Relaxed structures from a DFT study of these cases:
- RuO4 adsorbed on a full inhibitor layer of butylamine (bound by BuNH2 → C4H10N* + ½ H2; 2.5 per nm²) on bare Ru(0001)
- the reaction RuO4 → RuO3* + O* at a full inhibitor layer of butylamine (bound by BuNH2 → C4H10N* + ½ H2; 2.5 per nm²) on bare Ru(0001)
- RuO4 adsorbed on a full inhibitor layer of butylamine (bound by BuNH2 → C4H10N* + ½ H2; 2.5 per nm²), less one molecule per cell, on bare Ru(0001)

They can include metastable forms and reference structures, such as a clean host or a free molecule. Learned potentials proposed many of the starting structures, and made any amorphous part.

A slab (C16H40N4O4Ru101), relaxed in r2SCAN+rVV10 with the first 50 atoms held:
165
Lattice="13.485 0 0 -6.7425 11.6784 0 0 0 25" pbc="T T F"
Ru 0 1.557 6
Ru 2.697 1.557 6
Ru 5.394 1.557 6
Ru 8.091 1.557 6
Ru 10.788 1.557 6
Ru -1.349 3.893 6
Ru 1.348 3.893 6
Ru 4.045 3.893 6
Ru 6.742 3.893 6
Ru 9.439 3.893 6
Ru -2.697 6.229 6
Ru 0 6.229 6
Ru 2.697 6.229 6
Ru 5.394 6.229 6
Ru 8.091 6.229 6
Ru -4.046 8.564 6
Ru -1.349 8.564 6
Ru 1.348 8.564 6
Ru 4.045 8.564 6
Ru 6.742 8.564 6
Ru -5.394 10.9 6
Ru -2.697 10.9 6
Ru 0 10.9 6
Ru 2.697 10.9 6
Ru 5.394 10.9 6
Ru 1.348 0.779 8.126
Ru 4.045 0.779 8.126
Ru 6.742 0.779 8.126
Ru 9.439 0.779 8.126
Ru 12.136 0.779 8.126
Ru 0 3.114 8.126
Ru 2.697 3.114 8.126
Ru 5.394 3.114 8.126
Ru 8.091 3.114 8.126
Ru 10.788 3.114 8.126
Ru -1.349 5.45 8.126
Ru 1.348 5.45 8.126
Ru 4.045 5.45 8.126
Ru 6.742 5.45 8.126
Ru 9.439 5.45 8.126
Ru -2.697 7.786 8.126
Ru 0 7.786 8.126
Ru 2.697 7.786 8.126
Ru 5.394 7.786 8.126
Ru 8.091 7.786 8.126
Ru -4.046 10.121 8.126
Ru -1.349 10.121 8.126
Ru 1.348 10.121 8.126
Ru 4.045 10.121 8.126
Ru 6.742 10.121 8.126
Ru -0.016 1.555 10.24
Ru 10.782 1.552 10.239
Ru -1.352 3.891 10.237
Ru 6.744 3.908 10.243
Ru -2.684 6.224 10.241
Ru 0.001 6.225 10.248
Ru 2.696 6.243 10.247
Ru 5.391 6.224 10.246
Ru -4.049 8.57 10.242
Ru -1.352 8.582 10.248
Ru 1.36 8.558 10.239
Ru 4.042 8.565 10.247
Ru -5.398 10.894 10.235
Ru -2.694 10.904 10.225
Ru 2.698 1.555 10.251
Ru 5.398 1.557 10.278
Ru 8.085 1.563 10.271
Ru 1.344 3.892 10.254
Ru 4.038 3.891 10.262
Ru 9.437 3.898 10.254
Ru 8.091 6.217 10.251
Ru 6.744 8.558 10.259
Ru -0.012 10.911 10.254
Ru 2.701 10.9 10.253
Ru 5.389 10.91 10.252
Ru 1.305 0.737 12.29
Ru 4.021 0.739 12.341
Ru 9.458 0.789 12.284
Ru -0.053 3.138 12.279
Ru 2.596 3.076 12.344
Ru 8.126 3.11 12.297
Ru 10.797 3.106 12.288
Ru -1.325 5.439 12.275
Ru 4.066 5.448 12.326
Ru 1.349 5.477 12.345
Ru 9.513 5.488 12.327
Ru -2.677 7.814 12.254
Ru -0.033 7.758 12.261
Ru 5.407 7.798 12.286
Ru 8.092 7.819 12.287
Ru -4.027 10.08 12.274
Ru 1.332 10.119 12.3
Ru 4.059 10.109 12.293
Ru 6.745 10.082 12.274
Ru 6.773 0.805 12.352
Ru 12.117 0.78 12.372
Ru 5.443 3.154 12.414
Ru 6.846 5.479 12.387
Ru 2.734 7.778 12.353
Ru -1.293 10.097 12.368
O 4.728 4.413 13.919
H 0.867 9.882 14.168
O 3.905 0.874 14.253
O 2.491 3.11 14.301
C -0.281 9.952 14.292
N 1.211 0.594 14.436
C 12.257 0.556 14.528
N 6.991 0.665 14.529
C 7.293 5.478 14.53
N 1.496 5.581 14.517
N 9.666 5.878 14.477
H 8.267 7.439 14.548
H -0.481 7.793 14.547
C 2.646 7.787 14.519
H 5.473 7.797 14.518
H 10.907 3.012 14.648
H 8.449 3.623 14.604
H 1.666 8.243 14.648
H 7.997 0.593 14.671
H 2.095 1.024 14.728
Ru 4.297 2.693 14.701
H 1.688 4.589 14.73
H -3.045 6.51 14.664
H 3.7 9.657 14.725
H 5.636 11.145 14.662
H -5.476 11.287 14.687
H 0.072 2.275 14.841
H 6.723 3.459 14.823
H -2.774 8.762 14.849
H 10.131 0.591 14.856
H 9.883 5.002 14.949
H 0.58 5.834 14.873
H 6.334 5.821 14.924
H 6.681 1.513 15.003
H 3.484 5.858 15.048
C 8.385 6.421 14.967
C 0.035 1.201 15.064
C 7.564 4.086 15.093
C 2.55 6.412 15.145
C -0.625 8.719 15.139
C -0.423 11.193 15.153
C 3.628 8.693 15.261
H -1.47 11.468 15.273
C 11.039 0.966 15.356
C 5.017 8.123 15.473
C 10.905 2.459 15.606
C -2.05 8.719 15.676
H 5.698 8.861 15.904
H 0.074 8.646 15.987
H 9.979 2.69 16.133
H 8.421 6.55 16.062
H 5.004 7.245 16.124
H 0.104 1.097 16.163
O 5.131 2.456 16.172
H 11.738 2.849 16.196
H 2.334 6.498 16.226
H 3.21 8.951 16.25
H 0.007 11.018 16.154
H 11.073 0.455 16.332
H -2.24 7.827 16.28
H -2.241 9.587 16.311
C 7.725 4.016 16.614
H 7.755 2.979 16.955
H 8.631 4.513 16.972
H 6.865 4.485 17.097

A slab (C16H40N4O4Ru101), relaxed in r2SCAN+rVV10 with the first 50 atoms held:
165
Lattice="13.485 0 0 -6.7425 11.6784 0 0 0 25" pbc="T T F"
Ru 0 1.557 6
Ru 2.697 1.557 6
Ru 5.394 1.557 6
Ru 8.091 1.557 6
Ru 10.788 1.557 6
Ru -1.349 3.893 6
Ru 1.348 3.893 6
Ru 4.045 3.893 6
Ru 6.742 3.893 6
Ru 9.439 3.893 6
Ru -2.697 6.229 6
Ru 0 6.229 6
Ru 2.697 6.229 6
Ru 5.394 6.229 6
Ru 8.091 6.229 6
Ru -4.046 8.564 6
Ru -1.349 8.564 6
Ru 1.348 8.564 6
Ru 4.045 8.564 6
Ru 6.742 8.564 6
Ru -5.394 10.9 6
Ru -2.697 10.9 6
Ru 0 10.9 6
Ru 2.697 10.9 6
Ru 5.394 10.9 6
Ru 1.348 0.779 8.126
Ru 4.045 0.779 8.126
Ru 6.742 0.779 8.126
Ru 9.439 0.779 8.126
Ru 12.136 0.779 8.126
Ru 0 3.114 8.126
Ru 2.697 3.114 8.126
Ru 5.394 3.114 8.126
Ru 8.091 3.114 8.126
Ru 10.788 3.114 8.126
Ru -1.349 5.45 8.126
Ru 1.348 5.45 8.126
Ru 4.045 5.45 8.126
Ru 6.742 5.45 8.126
Ru 9.439 5.45 8.126
Ru -2.697 7.786 8.126
Ru 0 7.786 8.126
Ru 2.697 7.786 8.126
Ru 5.394 7.786 8.126
Ru 8.091 7.786 8.126
Ru -4.046 10.121 8.126
Ru -1.349 10.121 8.126
Ru 1.348 10.121 8.126
Ru 4.045 10.121 8.126
Ru 6.742 10.121 8.126
Ru -0.016 1.555 10.239
Ru 10.782 1.552 10.239
Ru -1.352 3.89 10.236
Ru 6.744 3.908 10.243
Ru -2.684 6.224 10.24
Ru 0.001 6.225 10.247
Ru 2.696 6.243 10.247
Ru 5.391 6.224 10.246
Ru -4.049 8.57 10.242
Ru -1.352 8.582 10.248
Ru 1.36 8.558 10.238
Ru 4.042 8.565 10.247
Ru -5.398 10.893 10.235
Ru -2.694 10.904 10.225
Ru 2.698 1.555 10.251
Ru 5.398 1.557 10.278
Ru 8.085 1.563 10.271
Ru 1.344 3.892 10.254
Ru 4.038 3.891 10.262
Ru 9.437 3.897 10.254
Ru 8.091 6.217 10.251
Ru 6.744 8.558 10.259
Ru -0.013 10.912 10.255
Ru 2.701 10.9 10.253
Ru 5.389 10.911 10.252
Ru 1.305 0.736 12.29
Ru 4.021 0.739 12.342
Ru 9.458 0.789 12.284
Ru -0.053 3.137 12.279
Ru 2.596 3.076 12.344
Ru 8.126 3.11 12.297
Ru 10.796 3.106 12.288
Ru -1.325 5.439 12.274
Ru 4.066 5.449 12.326
Ru 1.349 5.477 12.345
Ru 9.513 5.487 12.327
Ru -2.676 7.814 12.254
Ru -0.032 7.758 12.26
Ru 5.406 7.797 12.286
Ru 8.092 7.819 12.287
Ru -4.027 10.08 12.275
Ru 1.333 10.12 12.299
Ru 4.059 10.109 12.292
Ru 6.745 10.082 12.274
Ru 6.772 0.804 12.353
Ru 12.117 0.78 12.371
Ru 5.443 3.153 12.416
Ru 6.846 5.479 12.387
Ru 2.734 7.778 12.353
Ru -1.293 10.095 12.37
O 4.731 4.415 13.918
H 0.863 9.88 14.17
O 3.908 0.877 14.254
O 2.493 3.111 14.301
C -0.284 9.948 14.295
N 1.212 0.595 14.437
C 12.257 0.556 14.528
N 6.987 0.661 14.531
C 7.294 5.48 14.531
N 1.494 5.581 14.517
N 9.667 5.878 14.476
H 8.27 7.441 14.545
C 2.645 7.786 14.52
H 5.477 7.811 14.524
H 10.908 3.012 14.649
H 8.449 3.625 14.606
H -0.478 7.789 14.553
H 1.664 8.241 14.647
H 7.992 0.587 14.672
H 2.094 1.025 14.73
Ru 4.299 2.694 14.701
H 1.685 4.589 14.731
H -3.044 6.51 14.662
H 3.695 9.656 14.731
H 5.636 11.144 14.662
H -5.475 11.287 14.687
H 0.071 2.275 14.842
H 6.723 3.461 14.827
H 10.13 0.592 14.854
H 9.883 5.003 14.949
H 0.579 5.835 14.873
H 6.336 5.824 14.924
H -2.774 8.754 14.852
H 6.678 1.508 15.007
H 3.482 5.855 15.048
C 8.387 6.423 14.966
C 0.034 1.2 15.064
C 7.564 4.089 15.095
C 2.549 6.41 15.145
C -0.626 8.715 15.143
C -0.428 11.189 15.156
C 3.624 8.691 15.266
H -1.476 11.463 15.274
C 11.038 0.966 15.356
C 5.014 8.125 15.48
C 10.905 2.459 15.606
C -2.051 8.711 15.68
H 5.69 8.862 15.922
H 0.073 8.646 15.993
H 9.979 2.69 16.133
H 8.423 6.554 16.06
H 5.001 7.242 16.123
H 0.103 1.096 16.163
O 5.134 2.459 16.171
H 11.739 2.848 16.196
H 2.333 6.496 16.226
H 0.002 11.015 16.157
H 11.071 0.454 16.332
H -2.239 7.817 16.281
H 3.203 8.946 16.254
H -2.244 9.577 16.317
C 7.727 4.021 16.616
H 7.755 2.985 16.959
H 8.635 4.517 16.972
H 6.869 4.493 17.1

A slab (C16H40N4O4Ru101), relaxed in r2SCAN+rVV10 with the first 50 atoms held:
165
Lattice="13.485 0 0 -6.7425 11.6784 0 0 0 25" pbc="T T F"
Ru 0 1.557 6
Ru 2.697 1.557 6
Ru 5.394 1.557 6
Ru 8.091 1.557 6
Ru 10.788 1.557 6
Ru -1.349 3.893 6
Ru 1.348 3.893 6
Ru 4.045 3.893 6
Ru 6.742 3.893 6
Ru 9.439 3.893 6
Ru -2.697 6.229 6
Ru 0 6.229 6
Ru 2.697 6.229 6
Ru 5.394 6.229 6
Ru 8.091 6.229 6
Ru -4.046 8.564 6
Ru -1.349 8.564 6
Ru 1.348 8.564 6
Ru 4.045 8.564 6
Ru 6.742 8.564 6
Ru -5.394 10.9 6
Ru -2.697 10.9 6
Ru 0 10.9 6
Ru 2.697 10.9 6
Ru 5.394 10.9 6
Ru 1.348 0.779 8.126
Ru 4.045 0.779 8.126
Ru 6.742 0.779 8.126
Ru 9.439 0.779 8.126
Ru 12.136 0.779 8.126
Ru 0 3.114 8.126
Ru 2.697 3.114 8.126
Ru 5.394 3.114 8.126
Ru 8.091 3.114 8.126
Ru 10.788 3.114 8.126
Ru -1.349 5.45 8.126
Ru 1.348 5.45 8.126
Ru 4.045 5.45 8.126
Ru 6.742 5.45 8.126
Ru 9.439 5.45 8.126
Ru -2.697 7.786 8.126
Ru 0 7.786 8.126
Ru 2.697 7.786 8.126
Ru 5.394 7.786 8.126
Ru 8.091 7.786 8.126
Ru -4.046 10.121 8.126
Ru -1.349 10.121 8.126
Ru 1.348 10.121 8.126
Ru 4.045 10.121 8.126
Ru 6.742 10.121 8.126
Ru 10.792 1.553 10.237
Ru -1.352 3.889 10.232
Ru 1.328 3.904 10.217
Ru 6.751 3.903 10.244
Ru -2.688 6.226 10.248
Ru 5.387 6.227 10.247
Ru 8.094 6.222 10.247
Ru -4.047 8.563 10.245
Ru -1.355 8.577 10.239
Ru 1.366 8.551 10.23
Ru 4.048 8.557 10.245
Ru -5.391 10.898 10.241
Ru 2.709 10.901 10.226
Ru 5.399 10.913 10.243
Ru 2.713 1.547 10.286
Ru 5.406 1.539 10.275
Ru -0.003 1.555 10.252
Ru 8.089 1.556 10.278
Ru 4.032 3.891 10.254
Ru 9.443 3.899 10.251
Ru 0.001 6.23 10.251
Ru 2.702 6.23 10.263
Ru 6.744 8.553 10.257
Ru -2.684 10.921 10.271
Ru -0.005 10.91 10.269
Ru 1.39 10.08 12.249
Ru 1.294 0.725 12.328
Ru 9.475 0.784 12.279
Ru -0.029 3.138 12.284
Ru 2.577 3.116 12.312
Ru 8.149 3.124 12.29
Ru 10.804 3.112 12.283
Ru 5.4 3.254 12.334
Ru -1.335 5.441 12.274
Ru 9.488 5.472 12.339
Ru -2.668 7.792 12.27
Ru -0.023 7.786 12.252
Ru 5.396 7.792 12.289
Ru 8.086 7.812 12.287
Ru -4.041 10.093 12.289
Ru 4.062 10.105 12.283
Ru 6.742 10.065 12.266
Ru 6.908 0.674 12.429
Ru 12.096 0.785 12.361
Ru 4.069 5.398 12.357
Ru 1.321 5.474 12.356
Ru 6.817 5.45 12.366
Ru 2.716 7.796 12.361
Ru -1.351 10.064 12.364
Ru 3.955 0.759 12.501
O 5.565 1.652 13.398
O 4.554 4.241 14.064
N 0.978 0.37 14.46
C 12.045 0.564 14.519
O 3.506 1.146 14.494
C 7.121 5.32 14.528
N 9.513 5.723 14.506
N 1.237 5.785 14.519
H 5.332 7.721 14.532
C 2.519 7.906 14.524
H -0.13 9.186 14.529
C -1.025 9.837 14.503
N 7.254 0.106 14.572
Ru 3.249 2.964 14.567
H 11.019 3.158 14.636
H 8.202 3.411 14.595
H 8.096 7.263 14.607
H 1.563 8.438 14.649
H -3.848 10.093 14.567
H -5.874 11.046 14.614
H 9.919 0.863 14.737
H 0.349 6.253 14.692
H 5.308 11.147 14.655
H 1.354 11.222 14.691
H 1.898 0.633 14.841
H 6.459 3.303 14.815
H -3.201 6.335 14.756
H -2.297 8.138 14.752
H 3.689 9.699 14.755
H 0.006 2.143 14.926
H 9.711 4.818 14.927
H 6.162 5.685 14.901
H 7.439 1.002 15.018
H 1.196 4.855 14.959
C 8.222 6.239 15.002
C -0.139 1.072 15.098
C 7.323 3.906 15.08
H 3.236 5.938 15.067
H 5.273 0.158 15.207
C 2.333 6.543 15.157
C -0.647 11.121 15.218
C 10.843 1.098 15.295
C 3.555 8.738 15.282
C -2.091 9.078 15.296
C 4.906 8.08 15.489
C -3.395 9.812 15.535
C 10.882 2.591 15.576
O 2.03 3.437 15.694
H 5.634 8.774 15.916
H 9.961 2.924 16.059
H 8.255 6.335 16.101
H 4.84 7.207 16.142
H -4.119 9.184 16.062
H -3.255 10.738 16.094
H -0.096 0.915 16.192
H 11.72 2.862 16.223
H 2.115 6.64 16.236
H 10.757 0.564 16.255
H -1.674 8.774 16.271
H 3.151 9.004 16.274
H -0.391 10.912 16.271
C 7.488 3.821 16.602
H 7.542 2.781 16.936
H 8.382 4.327 16.974
H 6.622 4.279 17.088

A slab (C16H40N4O4Ru101, net moment 0.7 μB), relaxed in r2SCAN+rVV10 with the first 50 atoms held:
165
Lattice="13.485 0 0 -6.7425 11.6784 0 0 0 25" pbc="T T F"
Ru 0 1.557 6
Ru 2.697 1.557 6
Ru 5.394 1.557 6
Ru 8.091 1.557 6
Ru 10.788 1.557 6
Ru -1.349 3.893 6
Ru 1.348 3.893 6
Ru 4.045 3.893 6
Ru 6.742 3.893 6
Ru 9.439 3.893 6
Ru -2.697 6.229 6
Ru 0 6.229 6
Ru 2.697 6.229 6
Ru 5.394 6.229 6
Ru 8.091 6.229 6
Ru -4.046 8.564 6
Ru -1.349 8.564 6
Ru 1.348 8.564 6
Ru 4.045 8.564 6
Ru 6.742 8.564 6
Ru -5.394 10.9 6
Ru -2.697 10.9 6
Ru 0 10.9 6
Ru 2.697 10.9 6
Ru 5.394 10.9 6
Ru 1.348 0.779 8.126
Ru 4.045 0.779 8.126
Ru 6.742 0.779 8.126
Ru 9.439 0.779 8.126
Ru 12.136 0.779 8.126
Ru 0 3.114 8.126
Ru 2.697 3.114 8.126
Ru 5.394 3.114 8.126
Ru 8.091 3.114 8.126
Ru 10.788 3.114 8.126
Ru -1.349 5.45 8.126
Ru 1.348 5.45 8.126
Ru 4.045 5.45 8.126
Ru 6.742 5.45 8.126
Ru 9.439 5.45 8.126
Ru -2.697 7.786 8.126
Ru 0 7.786 8.126
Ru 2.697 7.786 8.126
Ru 5.394 7.786 8.126
Ru 8.091 7.786 8.126
Ru -4.046 10.121 8.126
Ru -1.349 10.121 8.126
Ru 1.348 10.121 8.126
Ru 4.045 10.121 8.126
Ru 6.742 10.121 8.126
Ru 10.792 1.554 10.237
Ru -1.352 3.889 10.233
Ru 1.326 3.904 10.221
Ru 6.751 3.902 10.244
Ru -2.688 6.226 10.249
Ru 5.386 6.227 10.247
Ru 8.093 6.222 10.247
Ru -4.047 8.563 10.246
Ru -1.355 8.577 10.239
Ru 1.365 8.552 10.23
Ru 4.047 8.558 10.245
Ru -5.391 10.898 10.241
Ru 2.71 10.901 10.225
Ru 5.398 10.913 10.243
Ru 2.712 1.546 10.285
Ru 5.407 1.541 10.274
Ru -0.004 1.554 10.25
Ru 8.089 1.556 10.278
Ru 4.034 3.894 10.251
Ru 9.443 3.899 10.251
Ru 0.001 6.23 10.252
Ru 2.702 6.232 10.262
Ru 6.745 8.553 10.257
Ru -2.684 10.922 10.271
Ru -0.006 10.911 10.268
Ru 1.39 10.082 12.249
Ru 1.296 0.726 12.328
Ru 9.476 0.783 12.279
Ru -0.029 3.138 12.283
Ru 2.578 3.119 12.295
Ru 8.149 3.123 12.291
Ru 10.804 3.113 12.283
Ru 5.396 3.253 12.335
Ru -1.335 5.44 12.275
Ru 9.487 5.472 12.34
Ru -2.668 7.792 12.27
Ru -0.023 7.787 12.253
Ru 5.398 7.792 12.289
Ru 8.085 7.812 12.287
Ru -4.041 10.093 12.29
Ru 4.062 10.106 12.284
Ru 6.741 10.065 12.265
Ru 6.907 0.674 12.429
Ru 12.097 0.786 12.362
Ru 4.065 5.394 12.355
Ru 6.815 5.449 12.367
Ru 1.325 5.473 12.358
Ru 2.714 7.797 12.361
Ru -1.351 10.063 12.363
Ru 3.951 0.761 12.498
O 5.561 1.647 13.397
O 4.549 4.237 14.059
N 0.979 0.367 14.459
C 12.047 0.564 14.52
O 3.512 1.135 14.513
C 7.119 5.316 14.529
N 9.511 5.722 14.507
N 1.246 5.784 14.519
H 5.332 7.716 14.531
C 2.524 7.906 14.525
H -0.126 9.178 14.524
C -1.02 9.83 14.5
N 7.256 0.102 14.57
Ru 3.259 2.946 14.594
H 11.019 3.158 14.642
H 8.201 3.407 14.592
H 8.092 7.26 14.611
H -3.845 10.082 14.569
H -5.878 11.043 14.61
H 9.922 0.864 14.739
H 0.359 6.253 14.692
H 1.568 8.435 14.652
H 5.31 11.148 14.655
H 1.358 11.221 14.687
H 1.899 0.624 14.843
H 6.458 3.299 14.814
H -3.204 6.336 14.757
H -2.29 8.13 14.75
H 3.691 9.701 14.751
H 0.01 2.142 14.928
H 9.712 4.818 14.927
H 6.159 5.679 14.902
H 7.44 0.998 15.018
H 1.205 4.856 14.96
C 8.219 6.236 15.004
C -0.136 1.07 15.099
C 7.323 3.901 15.078
H 3.247 5.938 15.063
H 5.277 0.148 15.211
C 2.343 6.542 15.157
C -0.641 11.113 15.218
C 10.845 1.098 15.297
C 3.56 8.74 15.28
C -2.085 9.069 15.294
C 4.912 8.084 15.486
C -3.39 9.801 15.536
C 10.885 2.589 15.581
O 2.05 3.445 15.715
H 5.643 8.783 15.902
H 9.965 2.921 16.067
H 8.252 6.328 16.103
H 4.849 7.218 16.149
H -4.112 9.171 16.064
H -3.251 10.727 16.097
H -0.092 0.912 16.193
H 11.724 2.859 16.226
H 2.127 6.636 16.236
H 10.76 0.562 16.257
H -1.666 8.765 16.269
H 3.157 9.009 16.271
H -0.381 10.901 16.269
C 7.489 3.814 16.6
H 7.543 2.774 16.933
H 8.384 4.32 16.972
H 6.624 4.271 17.088

A slab (C12H30N3O4Ru101), relaxed in r2SCAN+rVV10 with the first 50 atoms held:
150
Lattice="13.485 0 0 -6.7425 11.6784 0 0 0 25" pbc="T T F"
Ru 0 1.557 6
Ru 2.697 1.557 6
Ru 5.394 1.557 6
Ru 8.091 1.557 6
Ru 10.788 1.557 6
Ru -1.349 3.893 6
Ru 1.348 3.893 6
Ru 4.045 3.893 6
Ru 6.742 3.893 6
Ru 9.439 3.893 6
Ru -2.697 6.229 6
Ru 0 6.229 6
Ru 2.697 6.229 6
Ru 5.394 6.229 6
Ru 8.091 6.229 6
Ru -4.046 8.564 6
Ru -1.349 8.564 6
Ru 1.348 8.564 6
Ru 4.045 8.564 6
Ru 6.742 8.564 6
Ru -5.394 10.9 6
Ru -2.697 10.9 6
Ru 0 10.9 6
Ru 2.697 10.9 6
Ru 5.394 10.9 6
Ru 1.348 0.779 8.126
Ru 4.045 0.779 8.126
Ru 6.742 0.779 8.126
Ru 9.439 0.779 8.126
Ru 12.136 0.779 8.126
Ru 0 3.114 8.126
Ru 2.697 3.114 8.126
Ru 5.394 3.114 8.126
Ru 8.091 3.114 8.126
Ru 10.788 3.114 8.126
Ru -1.349 5.45 8.126
Ru 1.348 5.45 8.126
Ru 4.045 5.45 8.126
Ru 6.742 5.45 8.126
Ru 9.439 5.45 8.126
Ru -2.697 7.786 8.126
Ru 0 7.786 8.126
Ru 2.697 7.786 8.126
Ru 5.394 7.786 8.126
Ru 8.091 7.786 8.126
Ru -4.046 10.121 8.126
Ru -1.349 10.121 8.126
Ru 1.348 10.121 8.126
Ru 4.045 10.121 8.126
Ru 6.742 10.121 8.126
Ru -0.006 1.551 10.247
Ru 10.787 1.552 10.24
Ru -1.351 3.892 10.241
Ru 6.735 3.901 10.24
Ru 5.4 6.233 10.237
Ru 8.093 6.221 10.248
Ru -4.04 8.558 10.245
Ru -1.353 8.57 10.244
Ru 1.34 8.566 10.223
Ru 6.747 8.56 10.238
Ru -5.4 10.9 10.247
Ru -2.689 10.903 10.244
Ru 2.688 10.905 10.244
Ru 5.402 10.91 10.242
Ru 2.695 1.554 10.258
Ru 5.394 1.551 10.257
Ru 8.094 1.558 10.265
Ru 1.356 3.902 10.258
Ru 4.036 3.907 10.263
Ru 9.436 3.896 10.256
Ru -2.692 6.224 10.259
Ru 0.005 6.226 10.259
Ru 2.694 6.23 10.268
Ru 4.043 8.56 10.257
Ru -0.008 10.9 10.254
Ru 1.329 0.75 12.325
Ru 4.052 0.764 12.283
Ru 6.756 0.763 12.347
Ru 9.454 0.766 12.288
Ru -0.036 3.132 12.279
Ru 2.721 3.059 12.329
Ru 5.399 3.136 12.28
Ru 8.093 3.111 12.289
Ru 10.8 3.109 12.286
Ru -1.336 5.45 12.287
Ru 9.466 5.461 12.347
Ru -2.674 7.792 12.281
Ru 0.009 7.781 12.272
Ru 5.361 7.794 12.342
Ru 8.073 7.805 12.277
Ru -4.05 10.091 12.286
Ru 1.392 10.085 12.276
Ru 6.725 10.065 12.281
Ru 4.038 10.158 12.282
Ru 12.119 0.776 12.365
Ru 6.79 5.433 12.356
Ru 1.28 5.455 12.397
Ru 2.731 7.839 12.364
Ru -1.351 10.108 12.371
Ru 4.092 5.456 12.475
O 4.038 7.118 13.7
O 2.833 2.925 14.308
O 1.479 5.539 14.361
N 6.737 0.613 14.522
C 12.235 0.639 14.526
N 1.206 0.801 14.484
H 10.76 3.02 14.536
C 6.966 5.4 14.509
N 9.413 5.636 14.518
H -4.001 9.963 14.55
C -1.157 10.121 14.532
H 7.801 3.384 14.574
H 8.081 7.248 14.631
H 6.041 3.493 14.744
Ru 3.067 4.717 14.681
H -0.147 9.704 14.686
H 5.669 11.242 14.698
H 7.611 0.156 14.776
H 4.69 0.409 14.832
H 10.104 0.56 14.833
H 1.996 1.398 14.756
H -0.045 2.442 14.756
H -3.277 6.199 14.811
H -2.167 8.248 14.842
H 6.769 1.55 14.911
H 9.552 4.711 14.916
H 6.05 5.886 14.858
H -5.401 11.543 14.853
C -0.032 1.376 15.04
C 8.14 6.212 15.005
C 6.982 3.976 15.056
C -1.138 11.531 15.088
C 10.983 1.009 15.325
C -2.113 9.233 15.334
C 10.754 2.499 15.514
C -3.514 9.785 15.528
O 4.181 5.078 15.9
H 9.787 2.691 15.989
H 0.018 1.351 16.144
H 11.533 2.967 16.12
H 8.163 6.28 16.105
H -4.154 9.084 16.068
H -3.508 10.731 16.077
H -1.061 11.526 16.191
H 11.037 0.542 16.321
H -1.679 9.044 16.328
C 7.11 3.848 16.577
H 7.014 2.807 16.901
H 8.073 4.211 16.943
H 6.317 4.423 17.057
